Relaxed structures: Fm-3m Cu(100) on R-3 ZnTiO3(10-14)

6 cells of Cu(100) on 1 of ZnTiO3(10-14), with [011] along [1-210]; the film is strained by +0.4% and −1.6% in the plane and +0.8% along its normal. The learned potential PET-MAD placed the film on the substrate, for up to three pairs of terminations. DFT then relaxed up to 6 Å on each side of the interface, with the rest of the substrate held and the rest of the film rigid, and the same atoms of each slab alone.

The interface (Cu42O42Ti14Zn14), relaxed in r2SCAN+rVV10:
112
Lattice="5.0694 0 0 0 7.4494 0 0 0 44.8" pbc="T T F"
O 3.491 0.071 7.084
O 0.749 1.161 7.769
O 4.36 4.83 7.77
Ti 4.823 6.61 8.038
Zn 4.944 2.859 8.239
Ti 2.383 0.662 8.381
Zn 2.591 4.574 8.626
O 1.576 6.26 8.588
O 3.098 2.454 8.776
O 3.993 7.142 9.576
O 0.966 3.591 9.741
O 1.784 0.894 10.445
O 3.354 4.522 10.555
Ti 2.495 2.582 10.747
Zn 2.507 6.346 10.865
Zn 5.03 0.449 11.13
Ti 5.05 4.131 11.244
O 4.189 2.239 11.464
O 0.696 5.835 11.538
O 1.531 3.185 12.255
O 3.517 6.996 12.455
O 0.852 0.5 13.205
O 4.369 4.363 13.171
Ti 0 6.076 13.482
Zn 0 2.292 13.557
Ti 2.535 0.123 13.946
Zn 2.535 3.907 13.872
O 1.682 5.699 14.223
O 3.235 1.836 14.257
O 4.087 6.652 14.973
O 0.982 2.996 15.17
O 1.834 0.363 15.887
O 3.387 3.949 15.92
Ti 2.535 2.076 16.198
Zn 2.535 5.742 16.272
Zn 0 7.356 16.587
Ti 0 3.573 16.662
O 4.217 1.7 16.939
O 0.7 5.286 16.973
O 1.552 2.653 17.689
O 3.517 6.446 17.886
O 4.369 3.813 18.602
O 0.852 7.399 18.636
Ti 0 5.526 18.913
Zn 0 1.742 18.987
Zn 2.535 3.357 19.302
Ti 2.535 7.023 19.377
O 3.235 1.286 19.688
O 1.682 5.15 19.654
O 4.091 6.103 20.391
O 0.982 2.447 20.619
O 1.826 7.265 21.314
O 3.392 3.39 21.365
Ti 2.528 1.525 21.639
Zn 2.517 5.164 21.651
Zn 0 6.844 22.003
Ti 5.05 2.953 22.12
O 4.213 1.155 22.314
O 0.712 4.705 22.403
O 1.569 2.085 23.166
O 3.553 5.905 23.201
O 4.394 3.234 24.08
O 0.909 6.862 24.094
Ti 0.075 4.956 24.259
Zn 0.231 1.216 24.73
Ti 2.662 6.504 24.676
Zn 2.587 2.711 24.828
O 3.375 0.715 25.028
O 1.693 4.605 25.083
O 4.062 5.538 25.698
Cu 1.267 1.708 27.044
Cu 3.811 1.671 27.016
Cu 3.925 4.125 27.119
Cu 1.414 4.186 27.062
Cu 1.289 6.72 27.276
Cu 3.832 6.686 27.273
Cu 0.021 0.5 28.929
Cu 2.572 0.489 28.928
Cu 0.071 2.945 28.853
Cu 2.607 2.938 28.85
Cu 0.074 5.393 28.939
Cu 2.58 5.401 28.929
Cu 1.317 1.712 30.684
Cu 3.851 1.719 30.704
Cu 1.329 4.171 30.702
Cu 3.858 4.18 30.709
Cu 1.311 6.677 30.709
Cu 3.851 6.665 30.701
Cu 0.051 0.463 32.492
Cu 2.586 0.463 32.492
Cu 0.051 2.946 32.492
Cu 2.586 2.946 32.492
Cu 0.051 5.429 32.492
Cu 2.586 5.429 32.492
Cu 1.319 1.705 34.261
Cu 3.854 1.705 34.261
Cu 1.319 4.189 34.261
Cu 3.854 4.189 34.261
Cu 1.319 6.672 34.261
Cu 3.854 6.672 34.261
Cu 0.051 0.462 36.052
Cu 2.585 0.462 36.052
Cu 0.051 2.945 36.052
Cu 2.585 2.945 36.052
Cu 0.051 5.428 36.052
Cu 2.585 5.428 36.052
Cu 1.319 1.703 37.784
Cu 3.854 1.703 37.784
Cu 1.319 4.186 37.784
Cu 3.854 4.186 37.784
Cu 1.319 6.67 37.784
Cu 3.854 6.67 37.784

The strained slab of Fm-3m Cu(100) alone (Cu42), relaxed in r2SCAN+rVV10:
42
Lattice="5.0694 0 0 0 7.4494 0 0 0 24" pbc="T T F"
Cu 1.307 1.712 6.687
Cu 3.842 1.713 6.687
Cu 1.308 4.195 6.687
Cu 3.843 4.196 6.687
Cu 1.311 6.678 6.687
Cu 3.846 6.679 6.687
Cu 0.042 0.471 8.419
Cu 2.577 0.471 8.418
Cu 0.04 2.954 8.419
Cu 2.575 2.954 8.419
Cu 0.042 5.438 8.419
Cu 2.576 5.437 8.418
Cu 1.309 1.713 10.211
Cu 3.843 1.713 10.211
Cu 1.308 4.197 10.211
Cu 3.843 4.196 10.211
Cu 1.308 6.679 10.211
Cu 3.842 6.679 10.211
Cu 0.041 0.471 12.001
Cu 2.575 0.471 12.001
Cu 0.041 2.955 12.001
Cu 2.575 2.955 12.001
Cu 0.041 5.438 12.001
Cu 2.575 5.438 12.001
Cu 1.309 1.714 13.77
Cu 3.843 1.714 13.77
Cu 1.309 4.197 13.77
Cu 3.843 4.197 13.77
Cu 1.309 6.68 13.77
Cu 3.843 6.68 13.77
Cu 0.04 0.47 15.56
Cu 2.575 0.47 15.56
Cu 0.04 2.953 15.56
Cu 2.575 2.953 15.56
Cu 0.04 5.436 15.56
Cu 2.575 5.436 15.56
Cu 1.308 1.712 17.293
Cu 3.843 1.712 17.293
Cu 1.308 4.195 17.293
Cu 3.843 4.195 17.293
Cu 1.308 6.678 17.293
Cu 3.843 6.678 17.293
